Relaxed structures: Fm-3m SrF2(110) on P-62m SrP(10-10)

2 cells of SrF2(110) on 1 of SrP(10-10), with [001] along [0001]; the film is strained by +4.4% and −1.4% in the plane and −1.2% along its normal. The learned potential PET-MAD placed the film on the substrate, for up to three pairs of terminations. DFT then relaxed up to 6 Å on each side of the interface, with the rest of the substrate held and the rest of the film rigid, and the same atoms of each slab alone.

The interface (36 F, 24 P and 42 Sr atoms), relaxed in r2SCAN+rVV10:
102
Lattice="6.0269 0 0 0 8.0547 0 0 0 60.48" pbc="T T F"
Sr 3.014 5.834 7.891
P 1.116 8.027 8.082
P 4.909 8.034 8.081
Sr 0.001 2.644 8.178
P 1.879 4.026 10.207
P 4.147 4.023 10.205
Sr 3.013 1.116 10.283
Sr 6.025 6.464 10.361
Sr 0 2.801 12.425
P 1.154 0 12.625
P 4.873 0 12.625
Sr 3.013 5.479 12.815
Sr 3.013 1.452 14.761
P 1.154 4.027 14.95
P 4.873 4.027 14.95
Sr 0 6.828 15.151
P 1.892 0 17.276
P 4.135 0 17.276
Sr 0 2.453 17.276
Sr 3.013 5.151 17.276
Sr 0 6.828 19.4
P 1.154 4.027 19.601
P 4.873 4.027 19.601
Sr 3.013 1.452 19.791
Sr 3.013 5.479 21.736
P 1.154 0 21.926
P 4.873 0 21.926
Sr 0 2.801 22.127
Sr 3.013 1.123 24.251
P 1.892 4.027 24.251
P 4.135 4.027 24.251
Sr 0 6.481 24.251
Sr 0 2.801 26.376
P 1.154 0 26.576
P 4.873 0 26.576
Sr 3.013 5.479 26.766
Sr 3.013 1.452 28.712
P 1.154 4.027 28.902
P 4.873 4.027 28.902
Sr 0.003 6.833 29.105
P 1.923 0.021 31.158
Sr 0.002 2.447 31.219
Sr 3.053 5.147 31.233
P 4.144 0.042 31.402
Sr 0.154 6.723 33.154
P 1.165 4.016 33.502
P 4.885 4.06 33.468
Sr 2.948 1.672 33.965
F 1.446 7.911 34.79
Sr 5.978 3.897 36.215
F 4.466 1.824 36.281
F 1.53 2.085 36.611
Sr 0.126 0.182 36.664
F 5.115 6.123 36.728
F 1.718 4.259 38.326
Sr 3.16 2.092 38.388
F 4.707 3.972 38.446
F 1.755 7.961 38.422
Sr 3.378 6.061 38.487
F 4.68 0.127 38.612
F 1.755 2.074 40.421
Sr 0.278 4.084 40.411
Sr 0.272 0.058 40.501
F 4.793 2.091 40.493
F 1.817 6.096 40.487
F 4.824 6.078 40.462
F 1.789 0.059 42.474
F 4.803 0.059 42.474
Sr 3.296 2.072 42.474
F 1.789 4.086 42.474
F 4.803 4.086 42.474
Sr 3.296 6.1 42.474
Sr 0.283 0.059 44.492
F 1.789 2.072 44.492
F 4.803 2.072 44.492
Sr 0.283 4.086 44.492
F 1.789 6.1 44.492
F 4.803 6.1 44.492
F 1.789 0.059 46.509
F 4.803 0.059 46.509
Sr 3.296 2.072 46.509
F 1.789 4.086 46.509
F 4.803 4.086 46.509
Sr 3.296 6.1 46.509
Sr 0.283 0.06 48.5
F 1.797 2.072 48.538
F 4.8 2.071 48.538
Sr 0.283 4.087 48.5
F 1.797 6.099 48.538
F 4.8 6.099 48.538
F 1.792 0.056 50.517
F 4.798 0.057 50.518
F 1.792 4.084 50.517
F 4.798 4.084 50.518
Sr 3.296 2.07 50.625
Sr 3.296 6.098 50.625
Sr 0.283 0.055 52.393
Sr 0.283 4.082 52.393
F 1.681 2.069 52.546
F 4.913 2.069 52.548
F 1.681 6.096 52.546
F 4.913 6.096 52.548

The strained slab of Fm-3m SrF2(110) alone (36 F and 18 Sr atoms), relaxed in r2SCAN+rVV10:
54
Lattice="6.0269 0 0 0 8.0547 0 0 0 30.24" pbc="T T F"
F 1.679 2.132 7.065
F 4.912 2.132 7.065
F 1.679 6.16 7.065
F 4.912 6.16 7.065
Sr 0.283 0.119 7.218
Sr 0.283 4.146 7.218
Sr 3.296 2.134 8.986
Sr 3.296 6.162 8.986
F 1.792 0.12 9.094
F 4.799 0.12 9.094
F 1.792 4.148 9.094
F 4.799 4.148 9.094
Sr 0.282 0.122 11.11
F 1.794 2.136 11.074
F 4.796 2.135 11.074
Sr 0.282 4.149 11.11
F 1.794 6.163 11.074
F 4.796 6.162 11.074
F 1.788 0.123 13.102
F 4.801 0.123 13.102
Sr 3.295 2.136 13.102
F 1.788 4.15 13.102
F 4.801 4.15 13.102
Sr 3.295 6.164 13.102
Sr 0.281 0.123 15.12
F 1.788 2.136 15.12
F 4.801 2.136 15.12
Sr 0.281 4.15 15.12
F 1.788 6.164 15.12
F 4.801 6.164 15.12
F 1.788 0.123 17.137
F 4.801 0.123 17.137
Sr 3.295 2.136 17.137
F 1.788 4.15 17.137
F 4.801 4.15 17.137
Sr 3.295 6.164 17.137
Sr 0.282 0.124 19.128
Sr 0.282 4.151 19.128
F 1.796 2.136 19.166
F 4.799 2.135 19.166
F 1.796 6.163 19.166
F 4.799 6.163 19.166
F 1.79 0.12 21.145
F 4.797 0.12 21.146
F 1.79 4.147 21.145
F 4.797 4.148 21.146
Sr 3.295 2.134 21.253
Sr 3.295 6.162 21.253
Sr 0.282 0.119 23.02
Sr 0.282 4.146 23.02
F 1.679 2.133 23.174
F 4.911 2.133 23.175
F 1.679 6.16 23.174
F 4.911 6.16 23.175
